Relaxed surfaces of Ba2Ir3O8 (C2/m)

Miller indices refer to the conventional cell with roughly a = 12.1 Å, b = 6.5 Å, c = 5.5 Å, beta = 110.5°. A slab's termination, or an adsorbate's site, needn't be the most stable one. Unless it was free, the lattice is the bulk crystal's, which may come from another functional.

A (100) slab (8 Ba, 12 Ir and 32 O atoms), relaxed in r2SCAN:
52
Lattice="6.4352 0 0 0.0186 10.9173 0 0 0 26.2337" pbc="T T F"
Ba 2.913 1.248 8.241
Ba 2.923 6.707 8.241
O 2.841 4.471 9.178
O 2.85 9.93 9.178
O 4.794 2.319 9.269
O 4.803 7.778 9.268
O 1.103 2.241 9.421
O 6.104 4.877 9.356
O 1.113 7.7 9.421
O 6.113 10.336 9.356
Ir 6.094 1.252 10.328
Ir 1.29 4.001 10.326
Ir 4.489 3.963 10.276
Ir 6.103 6.711 10.328
Ir 4.499 9.421 10.276
Ir 1.299 9.46 10.326
O 4.601 0.284 11.225
O 4.611 5.743 11.225
O 6.108 3.131 11.288
O 6.117 8.59 11.288
O 0.993 0.189 11.366
O 2.944 3.431 11.367
O 1.002 5.648 11.365
O 2.953 8.889 11.367
Ba 2.796 1.329 12.775
Ba 2.805 6.787 12.775
Ba 5.902 4.625 13.459
Ba 5.911 10.084 13.459
O 1.26 0.306 14.868
O 5.754 2.523 14.866
O 2.59 2.823 14.946
O 1.27 5.765 14.868
O 5.764 7.982 14.866
O 2.599 8.281 14.946
O 4.087 0.211 15.009
O 4.096 5.67 15.009
Ir 0.973 1.953 15.907
Ir 2.604 4.702 15.905
Ir 0.982 7.412 15.907
Ir 2.613 10.16 15.906
Ir 4.208 1.991 15.958
Ir 4.218 7.45 15.958
O 1.159 3.713 16.812
O 1.168 9.171 16.813
O 2.594 1.077 16.877
O 2.603 6.535 16.877
O 3.904 3.635 16.965
O 3.913 9.094 16.965
O 5.857 1.483 17.056
O 5.866 6.941 17.056
Ba 5.784 4.706 17.993
Ba 5.794 10.165 17.993

A (110) slab (8 Ba, 12 Ir and 32 O atoms), relaxed in r2SCAN:
52
Lattice="7.3665 0 0 2.3744 9.7091 0 0 0 25.5919" pbc="T T F"
O 5.369 2.406 7.87
O 2.874 7.261 7.87
Ba 0.548 0.33 8.375
O 2.421 2.425 8.361
Ba 5.419 5.185 8.375
O 7.292 7.279 8.361
Ir 4.099 1.493 8.778
Ir 1.603 6.347 8.778
O 5.501 0.136 9.423
O 3.005 4.991 9.423
O 7.793 4.708 9.508
O 5.297 9.562 9.508
Ir 1.955 3.389 10.025
Ir 6.825 8.244 10.025
O 3.44 2.069 10.608
O 8.31 6.924 10.607
O 0.957 1.759 10.664
O 5.828 6.614 10.664
Ir 2.388 0.514 11.431
Ir 7.258 5.368 11.431
Ba 5.95 1.626 11.623
Ba 3.454 6.48 11.623
O 1.562 4.392 11.724
O 6.433 9.247 11.723
O 5.984 4.095 12.199
O 3.489 8.949 12.199
O 2.2 0.989 13.393
O 7.07 5.844 13.392
O 6.622 0.692 13.868
O 4.125 5.546 13.869
Ba 2.234 3.458 13.968
Ba 7.105 8.313 13.969
Ir 5.797 4.57 14.161
Ir 3.301 9.425 14.161
O 7.227 3.325 14.928
O 4.731 8.179 14.928
O 4.745 3.015 14.984
O 2.249 7.869 14.984
Ir 6.23 1.695 15.567
Ir 3.733 6.549 15.567
O 0.392 0.376 16.084
O 5.262 5.231 16.084
O 5.179 0.093 16.168
O 2.683 4.948 16.169
Ir 4.085 3.591 16.814
Ir 8.955 8.446 16.814
O 5.763 2.659 17.231
Ba 7.636 4.754 17.217
O 3.266 7.514 17.231
Ba 5.14 9.608 17.217
O 2.815 2.678 17.722
O 7.685 7.532 17.722

A (111) slab (12 Ba, 18 Ir and 48 O atoms), relaxed in r2SCAN:
78
Lattice="9.8617 0 0 2.4135 11.5618 0 0 0 26.1237" pbc="T T F"
O 4.194 5.02 8.469
O 10.332 10.802 8.469
O 9.388 1.895 8.86
O 5.663 7.676 8.86
O 1.795 3.212 8.979
O 7.932 8.993 8.979
Ba 10.003 5.279 9.106
Ba 6.279 11.059 9.105
O 4.307 2.026 9.183
O 10.445 7.807 9.183
Ir 9.466 0.029 9.313
Ir 5.742 5.809 9.313
O 1.504 0.336 9.7
Ir 3.543 3.658 9.711
O 7.641 6.116 9.7
Ir 9.68 9.439 9.711
Ba 6.869 1.944 9.902
Ba 3.145 7.725 9.902
O 5.468 4.121 10.3
O 11.606 9.902 10.299
Ir 0.857 2.111 10.373
Ir 6.994 7.892 10.373
O 2.637 5.262 10.548
O 8.775 11.043 10.547
O 9.96 3.832 11.329
O 6.236 9.612 11.329
O 2.503 2.81 11.359
O 8.641 8.591 11.359
O 10.097 1.398 12.165
Ir 1.849 4.584 12.246
O 6.373 7.179 12.165
Ir 7.987 10.365 12.246
O 7.406 2.316 12.401
O 3.682 8.097 12.401
Ba 5.793 4.705 12.731
Ba 11.931 10.485 12.731
O 5.087 0.611 12.793
O 1.363 6.392 12.793
Ir 9.172 2.924 13.062
Ir 5.448 8.705 13.062
O 3.395 5.237 13.331
O 9.533 11.018 13.331
Ba 2.688 1.144 13.392
Ba 8.826 6.925 13.392
O 1.076 3.532 13.723
O 7.214 9.313 13.723
Ir 6.632 1.264 13.877
Ir 2.908 7.045 13.878
O 8.247 4.45 13.959
O 4.522 10.231 13.959
O 8.384 2.017 14.795
O 5.979 3.038 14.765
O 4.66 7.797 14.795
O 2.254 8.819 14.765
O 5.845 0.586 15.576
O 2.121 6.367 15.576
O 3.014 1.727 15.824
Ir 7.625 3.737 15.751
O 9.151 7.508 15.824
Ir 3.901 9.518 15.75
Ba 1.613 3.904 16.222
Ba 7.75 9.685 16.222
Ir 4.939 2.19 16.413
O 6.978 5.512 16.424
Ir 11.076 7.971 16.413
O 3.254 11.294 16.424
Ir 2.74 0.039 16.811
Ir 8.877 5.82 16.811
O 4.175 3.822 16.94
O 10.312 9.603 16.941
Ba 8.341 0.569 17.018
Ba 4.617 6.351 17.018
O 6.687 2.636 17.145
O 2.963 8.417 17.145
O 8.956 3.953 17.264
O 5.232 9.734 17.264
O 4.288 0.828 17.654
O 10.425 6.608 17.654

A (31-1) slab (16 Ba, 24 Ir and 64 O atoms), relaxed in r2SCAN:
104
Lattice="7.3665 0 0 0.9568 16.8641 0 0 0 27.7148" pbc="T T F"
O 4.78 3.601 7.951
O 5.259 12.033 7.951
O 1.885 2.752 8.122
O 2.363 11.184 8.122
Ir 3.1 4.168 8.479
Ir 3.578 12.6 8.479
O 1.668 5.507 8.835
O 3.961 6.036 8.773
O 2.146 13.939 8.835
O 4.439 14.468 8.773
Ba 5.399 1.362 9.055
Ba 6.537 5.2 9.124
Ba 5.877 9.794 9.055
Ba 7.015 13.632 9.124
Ir 2.515 7.181 9.332
Ir 2.994 15.613 9.331
O 0.357 0.141 9.54
O 0.835 8.573 9.541
O 2.951 0.503 9.583
O 3.43 8.935 9.583
Ir 1.476 1.869 9.858
Ir 1.954 10.301 9.858
O 2.814 3.302 10.211
O 3.292 11.735 10.211
O 7.186 2.991 10.273
O 7.664 11.423 10.273
O 1.999 7.075 11.196
O 2.477 15.506 11.196
O 6.39 6.551 11.254
O 6.868 14.983 11.254
Ir 7.695 8.009 11.497
Ir 8.173 16.441 11.497
O 5.813 1.001 11.679
O 6.291 9.433 11.679
O 0.966 1.29 11.801
O 1.445 9.722 11.801
Ir 6.804 2.657 12.221
Ba 2.802 4.857 12.234
Ir 7.282 11.089 12.221
Ba 3.28 13.289 12.235
Ba 3.427 0.32 12.327
Ba 3.906 8.752 12.327
O 5.213 3.918 12.703
O 5.691 12.351 12.703
O 0.352 4.354 12.765
O 0.831 12.786 12.765
Ir 6.222 5.689 13.075
Ir 6.701 14.121 13.075
O 7.459 7.184 13.326
O 7.937 15.616 13.326
O 4.543 6.603 13.548
O 5.021 15.035 13.549
O 6.494 2.31 14.166
O 6.972 10.742 14.166
O 3.578 1.729 14.389
O 4.056 10.161 14.389
Ir 4.815 3.224 14.64
Ir 5.293 11.656 14.64
O 3.318 4.559 14.95
O 5.824 4.995 15.012
O 3.796 12.991 14.95
O 6.303 13.427 15.012
Ba 7.131 0.161 15.388
Ba 7.61 8.593 15.388
Ba 0.868 4.056 15.48
Ir 4.233 6.256 15.493
Ba 1.347 12.488 15.481
Ir 4.711 14.688 15.494
O 2.704 7.623 15.913
O 3.183 16.055 15.914
O 5.224 7.912 16.035
O 5.702 16.344 16.036
Ir 3.342 0.904 16.218
Ir 3.821 9.336 16.218
O 1.672 1.839 16.519
O 4.647 2.362 16.461
O 2.15 10.27 16.518
O 5.126 10.794 16.461
O 3.851 5.922 17.442
O 4.33 14.354 17.442
O 0.857 5.61 17.504
O 1.335 14.043 17.504
Ir 2.194 7.044 17.857
Ir 2.673 15.477 17.857
O 0.719 8.41 18.132
O 1.198 16.842 18.132
O 2.835 0.34 18.174
O 3.314 8.772 18.174
Ir 1.155 1.732 18.383
Ir 1.634 10.164 18.383
Ba 4.5 3.713 18.591
Ba 4.978 12.146 18.591
Ba 5.638 7.551 18.66
Ba 6.116 15.984 18.66
O 7.076 2.877 18.941
O 2.003 3.406 18.88
O 7.555 11.309 18.941
O 2.481 11.838 18.88
Ir 0.57 4.745 19.236
Ir 1.049 13.177 19.236
O 1.785 6.161 19.593
O 2.264 14.593 19.593
O 6.256 5.312 19.764
O 6.735 13.744 19.764
